Relaxed point defects in InGa3Te4 (Pm)

Each is one defect in a periodic cell, named by the atoms that it adds and removes. Nearby atoms may have rearranged, and its site needn't be the most stable one. Unless it was free, the lattice is the bulk crystal's, which may come from another functional.

One In vacancy (Ga27In8Te36, charge +1, atomic moments summing to 1.2 μB), relaxed in r2SCAN+rVV10:
71
Lattice="2.4023 0 -10.374 0 -12.4084 0 -17.7916 0 -0.1231" pbc="T T T"
Ga -9.142 -12.395 -9.575
Ga -0.137 -10.437 -9.63
Ga -9.139 -8.263 -9.566
Ga -0.242 -6.206 -9.618
Ga -9.141 -4.125 -9.563
Ga -0.134 -1.973 -9.628
Te 1.453 -0.004 -8.888
Te 1.237 -8.287 -8.785
Te 1.24 -4.133 -8.792
Te -7.676 -10.333 -8.681
Te -7.675 -6.196 -8.666
Te -7.686 -2.058 -8.672
Te -4.001 -0.01 -8.673
Te -12.935 -10.332 -8.58
Te -3.916 -8.343 -8.629
Te -12.942 -6.206 -8.577
Te -3.92 -4.09 -8.626
Te -12.928 -2.076 -8.588
Ga -11.25 -12.407 -8.368
Ga -11.246 -8.266 -8.359
Ga -2.326 -6.22 -8.362
Ga -11.247 -4.152 -8.355
Ga -2.227 -10.451 -8.337
Ga -2.232 -1.99 -8.333
Ga -8.707 -10.343 -6.191
Ga -8.713 -6.204 -6.171
Ga -8.721 -2.066 -6.182
In 0.147 -8.408 -6.141
In 0.157 -4.036 -6.145
Te -10.404 -12.406 -5.842
Te -1.581 -10.617 -5.778
Te -10.395 -8.282 -5.833
Te -1.681 -6.217 -5.787
Te -10.406 -4.137 -5.826
Te -1.568 -1.822 -5.782
Te -4.883 -8.278 -4.751
Te -4.914 -0.003 -4.759
Te -13.674 -10.294 -4.72
Te -13.666 -6.205 -4.673
Te -4.885 -4.126 -4.747
Te -13.676 -2.092 -4.74
In -6.808 -10.338 -4.41
In -15.634 -8.228 -4.386
In -6.794 -6.204 -4.393
In -15.621 -4.172 -4.392
In -6.815 -2.073 -4.408
In -15.346 -12.4 -3.994
Ga -4.179 -12.407 -2.201
Ga -4.179 -8.269 -2.185
Ga -4.181 -4.133 -2.183
Ga -13.058 -10.339 -2.093
Ga -13.035 -6.202 -2.092
Ga -13.056 -2.044 -2.105
Te -2.513 -10.336 -1.923
Te -2.499 -6.201 -1.895
Te -2.511 -2.073 -1.921
Te -11.347 -12.397 -1.849
Te -11.353 -8.284 -1.836
Te -11.368 -4.114 -1.833
Te -7.785 -10.346 -1.712
Te -16.654 -8.256 -1.697
Te -7.763 -6.214 -1.675
Te -16.649 -4.151 -1.705
Te -7.783 -2.076 -1.708
Te -16.821 -0.004 -1.582
Ga -15.185 -10.327 -0.857
Ga -6.247 -8.302 -0.905
Ga -15.134 -6.206 -0.856
Ga -6.251 -4.13 -0.903
Ga -15.18 -2.083 -0.864
Ga -6.262 -0.009 -0.935

One In vacancy (Ga27In8Te36, charge -1), relaxed in r2SCAN+rVV10:
71
Lattice="2.4023 0 -10.374 0 -12.4084 0 -17.7916 0 -0.1231" pbc="T T T"
Ga -9.206 -12.403 -9.671
Ga -9.188 -8.308 -9.64
Ga -0.242 -6.2 -9.635
Ga -9.187 -4.092 -9.638
Ga -0.034 -10.445 -9.529
Ga -0.03 -1.957 -9.538
Te 1.296 -8.227 -8.786
Te 1.306 -4.177 -8.802
Te 1.509 -12.406 -8.696
Te -7.708 -10.361 -8.726
Te -12.988 -10.349 -8.688
Te -7.736 -6.2 -8.747
Te -12.975 -2.064 -8.691
Te -7.712 -2.037 -8.722
Te -12.928 -6.208 -8.608
Te -3.867 -8.381 -8.542
Te -3.875 -4.034 -8.532
Te -3.879 -0.004 -8.497
Ga -11.299 -12.406 -8.447
Ga -11.276 -8.304 -8.424
Ga -2.327 -6.205 -8.388
Ga -11.274 -4.112 -8.423
Ga -2.056 -10.452 -8.193
Ga -2.052 -1.964 -8.199
Ga -8.716 -10.377 -6.216
Ga -8.734 -6.203 -6.221
Ga -8.721 -2.032 -6.211
In 0.224 -8.187 -6.13
In 0.24 -4.227 -6.143
Te -10.462 -12.406 -5.907
Te -10.41 -8.307 -5.893
Te -10.417 -4.102 -5.889
Te -1.746 -6.198 -5.807
Te -1.207 -10.516 -5.6
Te -1.195 -1.9 -5.612
Te -14.047 -10.506 -4.842
Te -14.042 -1.907 -4.848
In -16.508 -0.006 -4.752
Te -4.915 -8.299 -4.679
Te -13.526 -6.21 -4.685
Te -4.917 -4.113 -4.676
Te -4.849 -0.004 -4.659
In -6.829 -10.383 -4.378
In -15.544 -8.166 -4.424
In -6.838 -6.205 -4.371
In -15.532 -4.249 -4.433
In -6.833 -2.029 -4.375
Ga -13.243 -10.44 -2.277
Ga -13.245 -1.965 -2.28
Ga -4.162 -8.287 -2.116
Ga -13.022 -6.206 -2.094
Ga -4.16 -4.117 -2.114
Ga -4.119 0 -2.091
Te -11.438 0.001 -1.963
Te -11.459 -8.377 -1.919
Te -2.488 -6.202 -1.916
Te -11.466 -4.03 -1.917
Te -2.458 -10.328 -1.837
Te -16.663 -8.23 -1.767
Te -16.654 -4.188 -1.779
Te -2.451 -2.077 -1.845
Te -16.945 -0.007 -1.803
Te -7.742 -10.375 -1.64
Te -7.732 -6.205 -1.61
Te -7.745 -2.042 -1.636
Ga -15.309 -10.412 -0.996
Ga -15.307 -2.007 -0.998
Ga -15.135 -6.212 -0.891
Ga -6.211 -8.315 -0.829
Ga -6.208 -4.097 -0.82
Ga -6.173 -0.005 -0.797

One In vacancy (Ga27In8Te36, charge -3), relaxed in r2SCAN+rVV10:
71
Lattice="2.4023 0 -10.374 0 -12.4084 0 -17.7916 0 -0.1231" pbc="T T T"
Ga -9.176 -12.406 -9.594
Ga -9.161 -8.276 -9.581
Ga -0.235 -6.197 -9.569
Ga -9.155 -4.128 -9.583
Ga -0.155 -10.441 -9.51
Ga -0.15 -1.947 -9.502
Te 1.258 -8.262 -8.752
Te 1.391 -12.395 -8.68
Te -7.697 -10.347 -8.664
Te -7.684 -6.204 -8.678
Te 1.258 -4.133 -8.748
Te -7.693 -2.057 -8.668
Te -12.944 -10.351 -8.627
Te -3.964 -8.306 -8.59
Te -12.921 -6.21 -8.6
Te -3.958 -4.102 -8.59
Te -12.935 -2.071 -8.622
Te -3.989 0.001 -8.59
Ga -11.261 -8.299 -8.37
Ga -11.254 -4.123 -8.373
Ga -11.272 -0.004 -8.367
Ga -2.325 -6.207 -8.333
Ga -2.228 -10.391 -8.231
Ga -2.225 -2.012 -8.225
Ga -8.715 -10.342 -6.169
Ga -8.7 -6.21 -6.176
Ga -8.708 -2.072 -6.172
In 0.195 -8.352 -6.065
In 0.192 -4.065 -6.06
Te -10.401 -8.273 -5.836
Te -1.654 -6.211 -5.776
Te -10.392 -4.142 -5.839
Te -10.398 -0.005 -5.833
Te -1.595 -10.442 -5.705
Te -1.592 -1.971 -5.697
In -16.499 -0.001 -5.299
Te -13.675 -10.434 -4.751
Te -4.877 -12.404 -4.684
Te -4.882 -8.27 -4.675
Te -13.628 -6.203 -4.665
Te -4.872 -4.131 -4.677
Te -13.675 -1.979 -4.742
In -6.805 -10.338 -4.382
In -15.483 -8.346 -4.422
In -6.803 -6.196 -4.369
In -15.486 -4.063 -4.418
In -6.798 -2.067 -4.384
Ga -13.089 -10.394 -2.209
Ga -13.088 -2.023 -2.202
Ga -4.114 -12.406 -2.116
Ga -4.131 -8.29 -2.11
Ga -12.992 -6.206 -2.099
Ga -4.123 -4.11 -2.111
Te -2.458 -6.203 -1.863
Te -2.44 -10.34 -1.841
Te -11.35 -8.307 -1.835
Te -11.346 -4.107 -1.836
Te -2.434 -2.059 -1.835
Te -16.708 -0.011 -1.822
Te -11.326 -0.003 -1.842
Te -7.739 -10.354 -1.665
Te -16.586 -8.278 -1.745
Te -16.586 -4.15 -1.739
Te -7.734 -2.07 -1.669
Te -7.741 -6.21 -1.647
Ga -15.189 -10.46 -0.965
Ga -15.187 -1.971 -0.961
Ga -6.209 -8.288 -0.855
Ga -15.106 -6.216 -0.9
Ga -6.203 -4.136 -0.856
Ga -6.193 -0.008 -0.852

One In vacancy (Ga27In8Te36, charge -2, atomic moments summing to 0.6 μB), relaxed in r2SCAN+rVV10:
71
Lattice="2.4023 0 -10.374 0 -12.4084 0 -17.7916 0 -0.1231" pbc="T T T"
Ga -9.18 -12.404 -9.635
Ga -9.167 -8.295 -9.625
Ga -0.227 -6.197 -9.579
Ga -9.166 -4.11 -9.621
Ga -0.089 -10.442 -9.453
Ga -0.083 -1.953 -9.454
Te -12.953 -10.353 -8.674
Te -7.695 -10.351 -8.694
Te 1.288 -8.24 -8.736
Te -7.704 -6.204 -8.718
Te 1.294 -4.159 -8.742
Te -12.946 -2.066 -8.676
Te -7.697 -2.052 -8.694
Te 1.485 -12.4 -8.597
Te -3.913 -8.344 -8.557
Te -12.912 -6.209 -8.594
Te -3.916 -4.067 -8.552
Te -3.945 -0.004 -8.522
Ga -11.258 -8.305 -8.401
Ga -11.254 -4.115 -8.397
Ga -11.276 -0.002 -8.409
Ga -2.323 -6.205 -8.349
Ga -2.158 -10.426 -8.172
Ga -2.154 -1.988 -8.174
Ga -8.699 -10.364 -6.189
Ga -8.703 -6.207 -6.199
Ga -8.701 -2.048 -6.188
In 0.209 -8.253 -6.066
In 0.214 -4.159 -6.071
Te -10.39 -8.295 -5.865
Te -10.39 -4.119 -5.859
Te -10.42 -0.001 -5.869
Te -1.713 -6.205 -5.776
Te -1.432 -10.46 -5.621
Te -1.429 -1.953 -5.623
In -16.549 -0.004 -5.298
Te -13.853 -10.466 -4.816
Te -13.85 -1.948 -4.82
Te -4.875 -8.291 -4.653
Te -13.568 -6.211 -4.668
Te -4.874 -4.116 -4.65
Te -4.843 0 -4.638
In -6.804 -10.362 -4.368
In -15.502 -8.257 -4.409
In -6.799 -6.202 -4.365
In -15.497 -4.161 -4.413
In -6.805 -2.046 -4.368
Ga -13.161 -10.425 -2.259
Ga -13.16 -1.983 -2.261
Ga -4.126 -8.299 -2.084
Ga -12.998 -6.207 -2.087
Ga -4.121 -4.103 -2.08
Ga -4.105 -0.001 -2.065
Te -11.395 -8.344 -1.889
Te -2.461 -6.203 -1.864
Te -11.402 -4.067 -1.886
Te -16.81 -0.01 -1.888
Te -11.366 0.001 -1.905
Te -2.426 -10.348 -1.779
Te -16.615 -4.17 -1.751
Te -2.415 -2.056 -1.78
Te -16.617 -8.254 -1.748
Te -7.736 -10.366 -1.642
Te -7.722 -6.207 -1.622
Te -7.734 -2.053 -1.641
Ga -15.253 -10.459 -1.007
Ga -15.25 -1.968 -1.009
Ga -15.114 -6.214 -0.886
Ga -6.204 -8.305 -0.835
Ga -6.201 -4.111 -0.83
Ga -6.183 -0.005 -0.802

One Ga vacancy (Ga26In9Te36, charge +1), relaxed in r2SCAN+rVV10:
71
Lattice="2.4023 0 -10.374 0 -12.4084 0 -17.7916 0 -0.1231" pbc="T T T"
Ga -0.338 -10.326 -9.661
Ga -0.292 -6.155 -9.652
Ga -9.137 -8.273 -9.551
Ga -9.115 -4.127 -9.554
Ga -9.105 -12.401 -9.52
Ga -0.439 -2.013 -9.536
Te 1.189 -8.264 -8.863
Te 1.18 -4.061 -8.855
Te 1.174 -12.402 -8.829
Te -4.004 -8.309 -8.679
Te -7.682 -6.212 -8.652
Te -4.099 -0.057 -8.686
Te -12.926 -10.353 -8.589
Te -7.669 -10.325 -8.609
Te -12.916 -6.202 -8.598
Te -4.107 -4.196 -8.593
Te -12.902 -2.067 -8.583
Te -7.663 -2.073 -8.616
Ga -2.44 -10.471 -8.4
Ga -2.379 -6.218 -8.387
Ga -11.223 -12.407 -8.325
Ga -11.25 -8.282 -8.347
Ga -11.226 -4.14 -8.338
Ga -2.505 -2.064 -8.265
In 0.228 -8.297 -6.171
Ga -8.715 -6.215 -6.174
In 0.235 -4.121 -6.157
Ga -8.746 -10.307 -6.14
Ga -8.706 -2.072 -6.141
In 0.223 -0.031 -6.135
Te -10.376 -12.405 -5.783
Te -1.673 -10.371 -5.839
Te -10.419 -8.259 -5.808
Te -1.652 -6.209 -5.825
Te -10.381 -4.146 -5.804
Te -1.68 -2.093 -5.718
Te -4.948 -0.023 -4.889
Te -4.823 -8.208 -4.785
Te -13.609 -10.348 -4.664
Te -13.608 -6.205 -4.667
Te -4.98 -4.099 -4.71
Te -13.593 -2.067 -4.66
In -6.749 -10.273 -4.444
In -15.528 -8.28 -4.405
In -6.818 -6.227 -4.393
In -15.524 -4.133 -4.395
In -15.528 -0.01 -4.382
In -6.889 -2.052 -4.246
Ga -4.478 -12.001 -2.323
Ga -4.018 -8.103 -2.231
Ga -12.974 -10.359 -2.074
Ga -12.947 -6.201 -2.083
Ga -4.35 -4.108 -2.119
Ga -12.936 -2.055 -2.076
Te -2.462 -10.273 -1.954
Te -2.427 -5.995 -1.923
Te -11.249 -12.395 -1.785
Te -11.28 -8.3 -1.811
Te -11.254 -4.133 -1.815
Te -2.976 -1.808 -1.798
Te -16.563 -8.268 -1.727
Te -7.812 -6.454 -1.722
Te -16.559 -4.123 -1.716
Te -16.58 -0.022 -1.713
Te -6.845 -10.826 -1.634
Te -7.822 -2.158 -1.619
Ga -15.096 -10.359 -0.874
Ga -6.054 -8.324 -0.932
Ga -15.074 -6.199 -0.879
Ga -6.45 -4.255 -0.895
Ga -15.058 -2.069 -0.866

One Ga vacancy (Ga26In9Te36, charge -1), relaxed in r2SCAN+rVV10:
71
Lattice="2.4023 0 -10.374 0 -12.4084 0 -17.7916 0 -0.1231" pbc="T T T"
Ga -0.285 -10.357 -9.637
Ga -0.287 -6.201 -9.612
Ga -9.205 -4.179 -9.556
Ga -0.291 -2.05 -9.636
Ga -9.215 -8.22 -9.549
Te 1.224 -8.287 -8.809
Te 1.221 -4.121 -8.805
Te 1.255 -0.003 -8.835
Te -8.232 -10.562 -8.71
Te -12.621 -10.504 -8.652
Te -12.605 -1.883 -8.658
Te -8.213 -1.847 -8.722
Te -4.069 -8.296 -8.626
Te -13.066 -6.196 -8.568
Te -7.672 -6.204 -8.619
Te -4.068 -4.122 -8.627
Te -4.095 -0.002 -8.641
Ga -10.471 -12.394 -8.384
Ga -2.375 -10.364 -8.393
Ga -11.316 -8.211 -8.357
Ga -2.39 -6.212 -8.383
Ga -11.308 -4.186 -8.365
Ga -2.381 -2.053 -8.395
Ga -8.753 -6.201 -6.16
Ga -8.767 -2.103 -6.151
Ga -8.777 -10.296 -6.139
In 0.241 -8.285 -6.113
In 0.235 -4.136 -6.11
In 0.268 -0.009 -6.139
Te -1.674 -10.361 -5.828
Te -10.464 -8.234 -5.806
Te -1.682 -6.212 -5.82
Te -10.459 -4.164 -5.814
Te -1.68 -2.059 -5.829
Te -10.394 -0.001 -5.699
Te -4.947 -12.404 -4.732
Te -13.61 -10.32 -4.716
Te -4.888 -8.256 -4.697
Te -4.892 -4.149 -4.703
Te -13.612 -2.083 -4.724
Te -13.671 -6.2 -4.618
In -15.486 -12.405 -4.398
In -6.839 -10.301 -4.414
In -6.839 -6.204 -4.396
In -6.838 -2.101 -4.417
In -15.543 -8.3 -4.337
In -15.548 -4.102 -4.335
Ga -4.198 -12.405 -2.176
Ga -12.88 -10.422 -2.131
Ga -4.166 -8.267 -2.14
Ga -4.17 -4.137 -2.145
Ga -12.876 -1.984 -2.139
Ga -12.989 -6.199 -2.042
Te -2.486 -10.348 -1.916
Te -2.468 -6.2 -1.887
Te -2.49 -2.057 -1.915
Te -11.239 -12.406 -1.797
Te -11.303 -8.254 -1.81
Te -11.295 -4.15 -1.817
Te -7.789 -10.341 -1.695
Te -16.567 -8.308 -1.669
Te -7.768 -6.213 -1.677
Te -16.571 -4.097 -1.665
Te -7.785 -2.081 -1.696
Te -16.538 0.001 -1.741
Ga -14.977 -10.364 -0.921
Ga -6.256 -8.29 -0.904
Ga -6.256 -4.135 -0.904
Ga -14.974 -2.043 -0.924
Ga -6.274 -0.005 -0.919
Ga -15.11 -6.201 -0.842

One Ga vacancy (Ga26In9Te36, charge -3), relaxed in r2SCAN+rVV10:
71
Lattice="2.4023 0 -10.374 0 -12.4084 0 -17.7916 0 -0.1231" pbc="T T T"
Ga -0.314 -10.332 -9.651
Ga -0.306 -6.2 -9.645
Ga -0.293 -2.063 -9.647
Ga -9.018 -12.284 -9.453
Ga -9.019 -8.369 -9.459
Ga -9.097 -4.119 -9.506
Te 1.225 -12.399 -8.822
Te 1.218 -8.267 -8.811
Te 1.228 -4.138 -8.821
Te -7.472 -10.326 -8.663
Te -4.061 -8.276 -8.671
Te -4.054 -0.006 -8.665
Te -12.849 -6.227 -8.57
Te -7.666 -6.193 -8.601
Te -4.05 -4.134 -8.641
Te -7.664 -2.052 -8.592
Te -12.847 -2.036 -8.569
Te -12.863 -10.338 -8.537
Ga -2.399 -10.343 -8.396
Ga -2.39 -6.222 -8.396
Ga -2.377 -2.055 -8.398
Ga -11.204 -4.133 -8.312
Ga -11.105 -12.365 -8.205
Ga -11.108 -8.307 -8.214
In 0.231 -8.27 -6.124
Ga -8.754 -6.248 -6.108
In 0.231 -4.147 -6.133
Ga -8.758 -2.014 -6.101
In 0.243 -0.008 -6.132
Te -1.671 -10.348 -5.824
Te -1.688 -6.21 -5.82
Te -10.375 -4.134 -5.794
Te -1.673 -2.07 -5.823
Te -10.386 -8.257 -5.712
Te -10.391 -0.005 -5.698
In -7.651 -10.338 -5.226
Te -4.909 -12.337 -4.789
Te -4.914 -8.337 -4.801
Te -4.904 -4.129 -4.719
Te -13.608 -10.328 -4.626
Te -13.633 -6.187 -4.63
Te -13.619 -2.074 -4.632
In -15.522 -12.404 -4.36
In -15.534 -8.264 -4.352
In -6.76 -6.277 -4.445
In -6.761 -1.984 -4.441
In -15.557 -4.124 -4.343
Ga -4.257 -12.372 -2.268
Ga -4.262 -8.312 -2.276
Ga -4.183 -4.136 -2.174
Ga -12.929 -10.33 -2.039
Ga -12.951 -6.212 -2.047
Ga -12.943 -2.043 -2.048
Te -2.504 -10.339 -1.912
Te -2.524 -6.227 -1.91
Te -2.519 -2.05 -1.91
Te -11.266 -12.401 -1.772
Te -7.871 -10.348 -1.797
Te -11.267 -8.257 -1.777
Te -11.279 -4.13 -1.788
Te -16.548 -12.4 -1.681
Te -16.551 -8.281 -1.67
Te -7.765 -6.215 -1.729
Te -16.58 -4.13 -1.662
Te -7.761 -2.068 -1.722
Ga -6.328 -12.309 -0.989
Ga -6.333 -8.385 -0.995
Ga -6.27 -4.144 -0.933
Ga -15.029 -10.342 -0.805
Ga -15.055 -6.198 -0.835
Ga -15.049 -2.069 -0.836

One Ga vacancy (Ga26In9Te36, charge -2, atomic moments summing to 0.7 μB), relaxed in r2SCAN+rVV10:
71
Lattice="2.4023 0 -10.374 0 -12.4084 0 -17.7916 0 -0.1231" pbc="T T T"
Ga -0.315 -10.335 -9.702
Ga -0.304 -6.223 -9.675
Ga -0.295 -2.036 -9.67
Ga -9.094 -4.122 -9.514
Ga -8.956 -12.291 -9.417
Ga -8.958 -8.369 -9.417
Te 1.206 -4.133 -8.85
Te 1.226 -12.383 -8.836
Te 1.22 -8.284 -8.839
Te -4.07 -8.278 -8.715
Te -4.063 0.001 -8.723
Te -7.394 -10.33 -8.579
Te -7.644 -6.171 -8.582
Te -4.046 -4.134 -8.646
Te -7.638 -2.079 -8.582
Te -12.827 -10.337 -8.486
Te -12.801 -6.263 -8.518
Te -12.806 -2 -8.52
Ga -2.398 -10.341 -8.444
Ga -2.388 -6.226 -8.432
Ga -2.379 -2.048 -8.429
Ga -11.202 -4.13 -8.315
Ga -11.041 -12.335 -8.168
Ga -11.041 -8.338 -8.167
In 0.241 -12.394 -6.139
In 0.241 -8.286 -6.141
Ga -8.743 -6.178 -6.105
In 0.225 -4.141 -6.143
Ga -8.738 -2.082 -6.105
Te -1.701 -10.338 -5.863
Te -1.69 -6.227 -5.853
Te -10.422 -4.13 -5.786
Te -1.685 -2.051 -5.847
Te -10.237 -12.383 -5.645
Te -10.243 -8.288 -5.642
In -7.633 -10.335 -5.215
Te -5.068 -12.307 -4.862
Te -5.075 -8.363 -4.858
Te -4.842 -4.135 -4.726
Te -13.588 -10.337 -4.597
Te -13.623 -6.208 -4.609
Te -13.615 -2.055 -4.603
In -6.778 -6.187 -4.431
In -6.77 -2.078 -4.436
In -15.534 -12.39 -4.338
In -15.536 -8.285 -4.337
In -15.547 -4.128 -4.331
Ga -4.324 -12.339 -2.319
Ga -4.328 -8.339 -2.315
Ga -4.181 -4.134 -2.168
Ga -12.926 -10.334 -2.007
Te -2.542 -10.338 -1.981
Te -2.566 -6.261 -1.952
Ga -12.953 -6.217 -2.021
Ga -12.944 -2.043 -2.017
Te -7.952 -10.345 -1.879
Te -2.564 -2.007 -1.947
Te -11.282 -4.133 -1.788
Te -11.256 -12.401 -1.73
Te -11.261 -8.262 -1.728
Te -7.799 -6.19 -1.732
Te -7.793 -2.096 -1.738
Te -16.554 -12.396 -1.65
Te -16.552 -8.29 -1.647
Te -16.555 -4.13 -1.631
Ga -6.391 -12.315 -1.04
Ga -6.394 -8.378 -1.031
Ga -6.271 -4.145 -0.929
Ga -15.025 -10.344 -0.773
Ga -15.051 -6.22 -0.797
Ga -15.044 -2.049 -0.797

One Te vacancy (Ga27In9Te35, charge +2), relaxed in r2SCAN+rVV10:
71
Lattice="2.4023 0 -10.374 0 -12.4084 0 -17.7916 0 -0.1231" pbc="T T T"
Ga -9.132 -8.267 -9.583
Ga -0.28 -6.202 -9.637
Ga -9.125 -4.132 -9.582
Ga -0.284 -2.065 -9.635
Ga -9.129 0 -9.583
Ga -0.266 -10.34 -9.107
Te 1.302 -8.248 -8.85
Te 1.239 -4.131 -8.855
Te 1.3 -0.023 -8.844
Te -7.675 -10.338 -8.665
Te -7.664 -6.202 -8.683
Te -7.659 -2.066 -8.683
Te -12.909 -10.344 -8.606
Te -4.102 -8.25 -8.554
Te -12.922 -6.201 -8.599
Te -4.043 -4.143 -8.611
Te -12.915 -2.077 -8.604
Te -4.102 -0.035 -8.551
Ga -11.238 -8.269 -8.381
Ga -2.351 -6.2 -8.373
Ga -11.23 -4.139 -8.377
Ga -2.352 -2.086 -8.368
Ga -11.236 -0.009 -8.382
Ga -2.532 -10.346 -8.26
Ga -8.751 -10.343 -6.217
Ga -8.735 -6.214 -6.238
Ga -8.733 -2.058 -6.239
In 0.325 -8.222 -6.111
In 0.283 -4.142 -6.145
In 0.319 -0.057 -6.109
Te -1.582 -10.341 -5.779
Te -10.399 -8.268 -5.845
Te -1.648 -6.21 -5.825
Te -10.374 -4.136 -5.842
Te -1.646 -2.075 -5.82
Te -10.401 -0.008 -5.845
Te -4.89 -12.383 -4.706
Te -13.558 -10.341 -4.684
Te -4.893 -8.295 -4.715
Te -13.563 -6.182 -4.671
Te -4.874 -4.139 -4.734
Te -13.562 -2.082 -4.675
In -6.838 -6.18 -4.463
In -6.833 -2.092 -4.465
In -6.877 -10.34 -4.417
In -15.438 -8.263 -4.367
In -15.492 -4.133 -4.382
In -15.442 -0.007 -4.365
Ga -4.463 -7.909 -2.177
Ga -4.186 -4.137 -2.177
Ga -4.465 -0.368 -2.172
Ga -12.942 -10.343 -2.091
Ga -12.953 -6.189 -2.083
Ga -12.949 -2.082 -2.086
Te -2.476 -6.232 -1.926
Te -2.478 -2.039 -1.924
Te -11.275 -8.262 -1.839
Te -11.248 -4.139 -1.834
Te -11.267 -0.01 -1.84
Te -16.562 -12.403 -1.738
Te -7.863 -10.348 -1.692
Te -16.552 -8.285 -1.742
Te -7.779 -6.188 -1.702
Te -16.573 -4.141 -1.734
Te -7.776 -2.097 -1.708
Ga -15.052 -10.348 -0.881
Ga -15.069 -6.205 -0.878
Ga -6.246 -4.142 -0.874
Ga -15.069 -2.076 -0.884
Ga -6.419 -12.372 -0.797
Ga -6.416 -8.325 -0.801

One Te vacancy (Ga27In9Te35, charge -2), loosely relaxed in r2SCAN+rVV10:
71
Lattice="2.4023 0 -10.374 0 -12.4084 0 -17.7916 0 -0.1231" pbc="T T T"
Ga -0.243 -10.345 -9.634
Ga -0.263 -6.2 -9.643
Ga -0.247 -2.058 -9.635
Ga -9.149 -8.261 -9.547
Ga -9.134 -4.155 -9.535
Te -7.827 -10.454 -8.898
Te -7.799 -1.976 -8.875
Te 1.261 -8.265 -8.84
Te 1.261 -4.135 -8.839
Te 1.266 0.001 -8.788
Te -4.034 -0.001 -8.665
Te -4.018 -8.287 -8.628
Te -12.948 -6.205 -8.569
Te -7.673 -6.216 -8.602
Te -4.033 -4.122 -8.625
Ga -11.236 -0.005 -8.583
Te -13.007 -10.317 -8.462
Te -13.006 -2.105 -8.457
Ga -2.328 -10.356 -8.388
Ga -11.278 -8.298 -8.365
Ga -2.333 -6.196 -8.379
Ga -11.269 -4.117 -8.362
Ga -2.333 -2.059 -8.389
Ga -8.705 -10.394 -6.393
Ga -8.702 -2.029 -6.384
Ga -8.754 -6.213 -6.168
In 0.354 -8.306 -6.113
In 0.359 -4.091 -6.109
In 0.342 -0.005 -6.064
Te -10.401 -0.007 -5.993
Te -1.617 -10.345 -5.825
Te -10.37 -8.32 -5.84
Te -1.558 -6.199 -5.822
Te -10.366 -4.104 -5.833
Te -1.626 -2.065 -5.824
Te -4.906 -8.267 -4.718
Te -4.914 -4.143 -4.715
Te -4.878 -0.003 -4.745
Te -13.636 -6.198 -4.634
In -6.851 -10.356 -4.531
In -6.857 -2.055 -4.521
In -6.853 -6.209 -4.397
Te -13.504 -10.418 -4.309
In -15.444 -8.362 -4.295
In -15.434 -4.027 -4.289
Te -13.482 -1.978 -4.283
In -15.492 -0.003 -4.201
Ga -4.188 -8.287 -2.161
Ga -4.2 -4.118 -2.158
Ga -4.19 -0.003 -2.179
Ga -13.031 -6.208 -2.034
Te -2.485 -10.35 -1.918
Te -2.515 -6.199 -1.924
Te -2.485 -2.064 -1.919
Te -7.811 -10.355 -1.781
Te -11.334 -8.226 -1.79
Te -11.326 -4.193 -1.78
Te -7.815 -2.056 -1.773
Te -16.69 -8.25 -1.728
Te -7.767 -6.215 -1.67
Te -16.682 -4.164 -1.725
Ga -12.794 -10.518 -1.643
Ga -12.799 -1.919 -1.61
Te -16.65 -0.01 -1.6
Ga -6.288 -0.001 -0.957
Ga -6.271 -8.31 -0.918
Ga -15.17 -6.211 -0.863
Ga -6.284 -4.109 -0.915
Ga -15.118 -10.28 -0.789
Ga -15.126 -2.138 -0.781
Ga -12.017 -0.015 -0.122

One Te vacancy (Ga27In9Te35, charge -4), relaxed in r2SCAN+rVV10:
71
Lattice="2.4023 0 -10.374 0 -12.4084 0 -17.7916 0 -0.1231" pbc="T T T"
Ga -9.286 -12.356 -9.624
Ga -0.227 -10.332 -9.618
Ga -9.28 -8.312 -9.621
Ga -0.294 -6.233 -9.584
Ga -0.296 -2.03 -9.589
Ga -9.182 -4.127 -9.543
Te 1.244 -8.257 -8.842
Te 1.177 -4.131 -8.772
Te 1.232 -0.006 -8.832
Te -7.768 -10.338 -8.673
Te -12.968 -6.204 -8.651
Te -4.091 -4.138 -8.667
Te -4.037 -12.371 -8.62
Te -4.026 -8.307 -8.625
Te -7.781 -6.227 -8.633
Te -12.966 -2.082 -8.637
Te -7.783 -2.027 -8.633
Ga -11.3 -4.142 -8.37
Ga -2.393 -2.068 -8.353
Ga -11.369 -12.354 -8.349
Te -13.098 -10.341 -8.344
Ga -2.257 -10.34 -8.284
Ga -11.361 -8.335 -8.338
Ga -2.385 -6.202 -8.339
Ga -8.785 -10.344 -6.192
Ga -8.804 -6.209 -6.163
Ga -8.811 -2.063 -6.166
In 0.138 -4.132 -6.058
In 0.515 -8.132 -5.881
In 0.485 -0.143 -5.89
Te -10.48 -12.382 -5.81
Te -1.509 -10.338 -5.786
Te -10.472 -8.302 -5.797
Te -1.784 -6.203 -5.795
Te -10.475 -4.138 -5.82
Te -1.805 -2.079 -5.806
Te -4.937 -8.278 -4.729
Te -13.529 -6.162 -4.698
Te -4.962 -4.13 -4.728
Te -13.558 -2.069 -4.695
Te -4.953 -0.005 -4.716
In -14.896 -8.855 -4.451
In -15.005 -11.865 -4.352
In -6.871 -10.339 -4.421
In -6.875 -6.21 -4.405
In -15.475 -4.138 -4.443
In -6.896 -2.068 -4.395
Ga -13.124 -10.334 -2.567
Ga -4.18 -12.393 -2.163
Ga -4.17 -8.281 -2.171
Ga -4.189 -4.125 -2.174
Ga -12.965 -6.211 -2.124
Ga -12.965 -2.053 -2.121
Te -2.483 -10.339 -1.935
Te -2.508 -6.191 -1.891
Te -2.503 -2.062 -1.896
Te -16.503 -8.341 -1.809
Te -11.287 -8.257 -1.815
Te -16.567 -4.138 -1.773
Te -11.289 -4.131 -1.781
Te -11.292 0 -1.822
Te -16.527 -12.369 -1.718
Te -7.784 -10.341 -1.695
Te -7.775 -6.222 -1.672
Te -7.787 -2.06 -1.666
Ga -15.115 -6.272 -0.979
Ga -15.106 -2.022 -0.957
Ga -6.249 -12.399 -0.884
Ga -6.237 -8.288 -0.891
Ga -6.263 -4.14 -0.917
Ga -14.891 -10.336 -0.747
